Relaxed crystal structures

LiNi3O4 (C2/m), relaxed in HSE06:
{"group": "C2/m", "cell": {"a": 8.21, "b": 8.262, "c": 5.793, "beta": 134.48}, "sites": [["Li", "2a", 0, 0, 0], ["Li", "2c", 0, 0, 0.5], ["Ni", "2b", 0, 0.5, 0], ["Ni", "2d", 0, 0.5, 0.5], ["Ni", "4e", 0.25, 0.25, 0], ["Ni", "4f", 0.25, 0.25, 0.5], ["O", "4g", 0, 0.245, 0], ["O", "4h", 0, 0.2729, 0.5], ["O", "4i", 0.2647, 0, 0.9859], ["O", "4i", 0.2873, 0, 0.5371]]}
